Relaxed structures from a DFT study of CH3CHNHCH3 adsorbed on Ir(111)

They can include metastable forms and reference structures, such as a clean host or a free molecule. Learned potentials proposed many of the starting structures, and made any amorphous part.

A slab (C3H8Ir96N), relaxed in rev-vdW-DF2 with the first 64 atoms held:
108
Lattice="10.9144 0 0 -5.4572 9.4522 0 0 0 27.5" pbc="T T F"
Ir 1.364 0.788 6
Ir 4.093 0.788 6
Ir 6.822 0.788 6
Ir 9.55 0.788 6
Ir 0 3.151 6
Ir 2.729 3.151 6
Ir 5.457 3.151 6
Ir 8.186 3.151 6
Ir -1.364 5.514 6
Ir 1.364 5.514 6
Ir 4.093 5.514 6
Ir 6.822 5.514 6
Ir -2.729 7.877 6
Ir 0 7.877 6
Ir 2.729 7.877 6
Ir 5.457 7.877 6
Ir 0 0 8.228
Ir 2.729 0 8.228
Ir 5.457 0 8.228
Ir 8.186 0 8.228
Ir -1.364 2.363 8.228
Ir 1.364 2.363 8.228
Ir 4.093 2.363 8.228
Ir 6.822 2.363 8.228
Ir -2.729 4.726 8.228
Ir 0 4.726 8.228
Ir 2.729 4.726 8.228
Ir 5.457 4.726 8.228
Ir -4.093 7.089 8.228
Ir -1.364 7.089 8.228
Ir 1.364 7.089 8.228
Ir 4.093 7.089 8.228
Ir 0 1.575 10.456
Ir 2.729 1.575 10.456
Ir 5.457 1.575 10.456
Ir 8.186 1.575 10.456
Ir -1.364 3.938 10.456
Ir 1.364 3.938 10.456
Ir 4.093 3.938 10.456
Ir 6.822 3.938 10.456
Ir -2.729 6.301 10.456
Ir 0 6.301 10.456
Ir 2.729 6.301 10.456
Ir 5.457 6.301 10.456
Ir -4.093 8.665 10.456
Ir -1.364 8.665 10.456
Ir 1.364 8.665 10.456
Ir 4.093 8.665 10.456
Ir 1.364 0.788 12.684
Ir 4.093 0.788 12.684
Ir 6.822 0.788 12.684
Ir 9.55 0.788 12.684
Ir 0 3.151 12.684
Ir 2.729 3.151 12.684
Ir 5.457 3.151 12.684
Ir 8.186 3.151 12.684
Ir -1.364 5.514 12.684
Ir 1.364 5.514 12.684
Ir 4.093 5.514 12.684
Ir 6.822 5.514 12.684
Ir -2.729 7.877 12.684
Ir 0 7.877 12.684
Ir 2.729 7.877 12.684
Ir 5.457 7.877 12.684
Ir 0.007 0 14.897
Ir 2.738 0.003 14.9
Ir 5.463 0 14.891
Ir -1.364 2.362 14.902
Ir 1.375 2.364 14.901
Ir 4.105 2.379 14.915
Ir 6.823 2.374 14.913
Ir 0.005 4.72 14.907
Ir 2.745 4.718 14.915
Ir 5.455 4.721 14.915
Ir 8.171 4.71 14.936
Ir -4.087 7.082 14.896
Ir -1.361 7.077 14.896
Ir 1.369 7.079 14.9
Ir 4.095 7.083 14.894
Ir 2.731 9.451 14.898
Ir 5.469 1.52 17.059
Ir 0.012 1.569 17.084
Ir 2.735 1.563 17.079
Ir 8.21 1.553 17.084
Ir -1.331 3.927 17.087
Ir 1.382 3.926 17.085
Ir -2.709 6.308 17.077
Ir 0.013 6.293 17.083
Ir 2.742 6.3 17.079
Ir 5.465 6.346 17.062
Ir 1.381 8.648 17.08
Ir -4.072 8.664 17.084
Ir -1.35 8.651 17.081
Ir 4.104 8.663 17.079
Ir 4.122 3.924 17.225
Ir 6.833 3.938 17.166
N 6.267 3.825 19.228
C 4.773 4.011 19.24
H 6.463 2.84 19.45
H 4.601 5.051 19.559
H 4.28 1.994 19.899
H 6.861 5.736 19.895
H 8.067 4.442 20.142
C 4.107 3.04 20.199
H 3.022 3.205 20.209
C 6.998 4.687 20.186
H 4.486 3.181 21.229
H 6.612 4.525 21.206

A slab (C3H8Ir96N), relaxed in rev-vdW-DF2 with the first 64 atoms held:
108
Lattice="10.9144 0 0 -5.4572 9.4522 0 0 0 27.5" pbc="T T F"
Ir 1.364 0.788 6
Ir 4.093 0.788 6
Ir 6.822 0.788 6
Ir 9.55 0.788 6
Ir 0 3.151 6
Ir 2.729 3.151 6
Ir 5.457 3.151 6
Ir 8.186 3.151 6
Ir -1.364 5.514 6
Ir 1.364 5.514 6
Ir 4.093 5.514 6
Ir 6.822 5.514 6
Ir -2.729 7.877 6
Ir 0 7.877 6
Ir 2.729 7.877 6
Ir 5.457 7.877 6
Ir 0 0 8.228
Ir 2.729 0 8.228
Ir 5.457 0 8.228
Ir 8.186 0 8.228
Ir -1.364 2.363 8.228
Ir 1.364 2.363 8.228
Ir 4.093 2.363 8.228
Ir 6.822 2.363 8.228
Ir -2.729 4.726 8.228
Ir 0 4.726 8.228
Ir 2.729 4.726 8.228
Ir 5.457 4.726 8.228
Ir -4.093 7.089 8.228
Ir -1.364 7.089 8.228
Ir 1.364 7.089 8.228
Ir 4.093 7.089 8.228
Ir 0 1.575 10.456
Ir 2.729 1.575 10.456
Ir 5.457 1.575 10.456
Ir 8.186 1.575 10.456
Ir -1.364 3.938 10.456
Ir 1.364 3.938 10.456
Ir 4.093 3.938 10.456
Ir 6.822 3.938 10.456
Ir -2.729 6.301 10.456
Ir 0 6.301 10.456
Ir 2.729 6.301 10.456
Ir 5.457 6.301 10.456
Ir -4.093 8.665 10.456
Ir -1.364 8.665 10.456
Ir 1.364 8.665 10.456
Ir 4.093 8.665 10.456
Ir 1.364 0.788 12.684
Ir 4.093 0.788 12.684
Ir 6.822 0.788 12.684
Ir 9.55 0.788 12.684
Ir 0 3.151 12.684
Ir 2.729 3.151 12.684
Ir 5.457 3.151 12.684
Ir 8.186 3.151 12.684
Ir -1.364 5.514 12.684
Ir 1.364 5.514 12.684
Ir 4.093 5.514 12.684
Ir 6.822 5.514 12.684
Ir -2.729 7.877 12.684
Ir 0 7.877 12.684
Ir 2.729 7.877 12.684
Ir 5.457 7.877 12.684
Ir 2.741 0 14.902
Ir 5.469 0.015 14.915
Ir 8.187 0.011 14.912
Ir 9.535 2.346 14.937
Ir 1.37 2.357 14.908
Ir 4.112 2.354 14.917
Ir 6.82 2.358 14.912
Ir -2.723 4.718 14.898
Ir 0.003 4.714 14.896
Ir 2.734 4.715 14.9
Ir 5.461 4.721 14.894
Ir -4.085 7.089 14.897
Ir -1.355 7.091 14.901
Ir 1.37 7.088 14.89
Ir 4.096 7.088 14.897
Ir -5.457 9.451 14.901
Ir 0.034 1.563 17.086
Ir 2.746 1.561 17.086
Ir -1.344 3.945 17.078
Ir 1.377 3.929 17.083
Ir 4.103 3.938 17.075
Ir 6.831 3.979 17.063
Ir -2.708 6.301 17.085
Ir 0.015 6.288 17.081
Ir 2.745 6.285 17.08
Ir 5.468 6.301 17.078
Ir 1.376 8.606 17.057
Ir 4.116 8.643 17.084
Ir -4.08 8.659 17.084
Ir -1.357 8.653 17.082
Ir 5.493 1.567 17.227
Ir 8.196 1.576 17.165
N 7.644 1.43 19.234
C 6.13 1.547 19.259
H 7.875 0.445 19.413
H 5.752 0.594 19.662
H 5.975 3.68 19.745
H 8.295 3.323 19.939
H 9.49 2.007 20.045
H 4.516 2.718 20.028
C 5.613 2.701 20.097
C 8.431 2.261 20.177
H 8.122 2.062 21.214
H 5.885 2.586 21.161
